Relaxed crystal structures

Pr2Fe2O3S2 (I4/mmm), relaxed in r2SCAN:
{"group": "I4/mmm", "cell": {"a": 4.009, "c": 17.925}, "sites": [["Pr", "4e", 0, 0, 0.1815], ["Fe", "4c", 0, 0.5, 0], ["O", "2a", 0, 0, 0], ["O", "4d", 0, 0.5, 0.25], ["S", "4e", 0, 0, 0.4069]]}

PrFe2Si2 (I4/mmm), relaxed in r2SCAN:
{"group": "I4/mmm", "cell": {"a": 3.986, "c": 10.546}, "sites": [["Pr", "2a", 0, 0, 0], ["Fe", "4d", 0, 0.5, 0.25], ["Si", "4e", 0, 0, 0.381]]}

PrFe2Si2 (I4/mmm), no spin, relaxed in r2SCAN:
{"group": "I4/mmm", "cell": {"a": 4.018, "c": 9.825}, "sites": [["Pr", "2a", 0, 0, 0], ["Fe", "4d", 0, 0.5, 0.25], ["Si", "4e", 0, 0, 0.3544]]}

PrFeO3 (I4/mmm), relaxed in r2SCAN:
{"group": "I4/mmm", "cell": {"a": 7.838, "c": 7.764}, "sites": [["Pr", "2a", 0, 0, 0], ["Pr", "2b", 0, 0, 0.5], ["Pr", "4c", 0, 0.5, 0], ["Fe", "8f", 0.25, 0.25, 0.25], ["O", "8h", 0.2845, 0.2845, 0], ["O", "16n", 0, 0.2529, 0.2112]]}

BaPrFe2O6 (I4/mmm), relaxed in r2SCAN:
{"group": "I4/mmm", "cell": {"a": 5.566, "c": 15.448}, "sites": [["Pr", "4e", 0, 0, 0.1207], ["Ba", "4e", 0, 0, 0.3759], ["Fe", "4c", 0, 0.5, 0], ["Fe", "4d", 0, 0.5, 0.25], ["O", "8h", 0.234, 0.234, 0], ["O", "8f", 0.25, 0.25, 0.25], ["O", "8g", 0, 0.5, 0.1276]]}

Pr2FeAlO6 (I4/mmm), relaxed in r2SCAN:
{"group": "I4/mmm", "cell": {"a": 5.421, "c": 15.319}, "sites": [["Pr", "4c", 0, 0.5, 0], ["Pr", "4d", 0, 0.5, 0.25], ["Fe", "4e", 0, 0, 0.1263], ["Al", "4e", 0, 0, 0.3768], ["O", "2a", 0, 0, 0], ["O", "2b", 0, 0, 0.5], ["O", "4e", 0, 0, 0.2541], ["O", "16m", 0.2569, 0.2569, 0.1246]]}

PrFeRu3Si4 (I4/mmm), relaxed in r2SCAN:
{"group": "I4/mmm", "cell": {"a": 4.108, "c": 31.291}, "sites": [["Pr", "4e", 0, 0, 0.3319], ["Fe", "4c", 0, 0.5, 0], ["Ru", "8g", 0, 0.5, 0.0873], ["Ru", "4d", 0, 0.5, 0.25], ["Si", "4e", 0, 0, 0.0415], ["Si", "4e", 0, 0, 0.4546], ["Si", "4e", 0, 0, 0.1293], ["Si", "4e", 0, 0, 0.2134]]}

PrFeCo3Si4 (I4/mmm), relaxed in r2SCAN:
{"group": "I4/mmm", "cell": {"a": 3.915, "c": 30.903}, "sites": [["Pr", "4e", 0, 0, 0.3323], ["Fe", "4c", 0, 0.5, 0], ["Co", "8g", 0, 0.5, 0.0859], ["Co", "4d", 0, 0.5, 0.25], ["Si", "4e", 0, 0, 0.0433], ["Si", "4e", 0, 0, 0.4546], ["Si", "4e", 0, 0, 0.1272], ["Si", "4e", 0, 0, 0.2128]]}

PrFe3CoSi4 (I4/mmm), relaxed in r2SCAN:
{"group": "I4/mmm", "cell": {"a": 3.906, "c": 31.068}, "sites": [["Pr", "4e", 0, 0, 0.3337], ["Fe", "4c", 0, 0.5, 0], ["Fe", "8g", 0, 0.5, 0.0862], ["Co", "4d", 0, 0.5, 0.25], ["Si", "4e", 0, 0, 0.0431], ["Si", "4e", 0, 0, 0.4538], ["Si", "4e", 0, 0, 0.1252], ["Si", "4e", 0, 0, 0.2133]]}

Pr2Fe3Co6Si9 (I4/mmm), relaxed in r2SCAN:
{"group": "I4/mmm", "cell": {"a": 3.907, "c": 67.286}, "sites": [["Pr", "4e", 0, 0, 0.4228], ["Pr", "4e", 0, 0, 0.1528], ["Fe", "4c", 0, 0.5, 0], ["Fe", "8g", 0, 0.5, 0.2301], ["Co", "8g", 0, 0.5, 0.0395], ["Co", "8g", 0, 0.5, 0.115], ["Co", "8g", 0, 0.5, 0.1905], ["Si", "4e", 0, 0, 0.0199], ["Si", "4e", 0, 0, 0.4791], ["Si", "4e", 0, 0, 0.0585], ["Si", "4e", 0, 0, 0.0979], ["Si", "4e", 0, 0, 0.3679], ["Si", "4e", 0, 0, 0.3285], ["Si", "4e", 0, 0, 0.29], ["Si", "4e", 0, 0, 0.2089], ["Si", "4e", 0, 0, 0.2499]]}

Pr2Fe3Co6Si9 (I4/mmm), relaxed in PBEsol:
{"group": "I4/mmm", "cell": {"a": 3.888, "c": 67.057}, "sites": [["Pr", "4e", 0, 0, 0.4225], ["Pr", "4e", 0, 0, 0.1523], ["Fe", "4c", 0, 0.5, 0], ["Fe", "8g", 0, 0.5, 0.2299], ["Co", "8g", 0, 0.5, 0.0398], ["Co", "8g", 0, 0.5, 0.1149], ["Co", "8g", 0, 0.5, 0.19], ["Si", "4e", 0, 0, 0.02], ["Si", "4e", 0, 0, 0.479], ["Si", "4e", 0, 0, 0.0591], ["Si", "4e", 0, 0, 0.0976], ["Si", "4e", 0, 0, 0.3678], ["Si", "4e", 0, 0, 0.3294], ["Si", "4e", 0, 0, 0.2902], ["Si", "4e", 0, 0, 0.2086], ["Si", "4e", 0, 0, 0.2498]]}

Pr2Fe3Co6Si9 (Cmmm), relaxed in r2SCAN:
{"group": "Cmmm", "cell": {"a": 3.955, "b": 33.375, "c": 3.987}, "sites": [["Pr", "4j", 0, 0.3049, 0.5], ["Fe", "2a", 0, 0, 0], ["Fe", "4j", 0, 0.0414, 0.5], ["Co", "4i", 0, 0.4587, 0], ["Co", "4i", 0, 0.3797, 0], ["Co", "4j", 0, 0.1202, 0.5], ["Si", "2c", 0.5, 0, 0.5], ["Si", "4i", 0, 0.0792, 0], ["Si", "4j", 0, 0.4166, 0.5], ["Si", "4i", 0, 0.1565, 0], ["Si", "4i", 0, 0.2308, 0]]}
